Relaxed crystal structures

Zr5O2 (C2/m), relaxed in r2SCAN:
{"group": "C2/m", "cell": {"a": 20.032, "b": 3.238, "c": 7.703, "beta": 106.68}, "sites": [["Zr", "4i", 0.9843, 0, 0.2867], ["Zr", "4i", 0.7827, 0, 0.6822], ["Zr", "4i", 0.5822, 0, 0.0814], ["Zr", "4i", 0.3831, 0, 0.4839], ["Zr", "4i", 0.1814, 0, 0.891], ["O", "4i", 0.5999, 0, 0.7952], ["O", "4i", 0.1009, 0, 0.3012]]}

Zr3ZnO (Imma), relaxed in r2SCAN:
{"group": "Imma", "cell": {"a": 5.917, "b": 8.391, "c": 6.904}, "sites": [["Zr", "4e", 0, 0.25, 0.0798], ["Zr", "8g", 0.25, 0.9438, 0.25], ["Zn", "4e", 0, 0.25, 0.4712], ["O", "4a", 0, 0, 0]]}

HfZr4O (Cc), relaxed in r2SCAN:
{"group": "Cc", "cell": {"a": 14.333, "b": 5.632, "c": 6.063, "beta": 104.6}, "sites": [["Zr", "4a", 0, 0.0831, 0.25], ["Zr", "4a", 0.0986, 0.4137, 0.946], ["Zr", "4a", 0.8975, 0.5853, 0.0507], ["Hf", "4a", 0.2017, 0.0776, 0.6531], ["Zr", "4a", 0.7944, 0.9208, 0.3449], ["O", "4a", 0.2473, 0.2466, -0.0031]]}
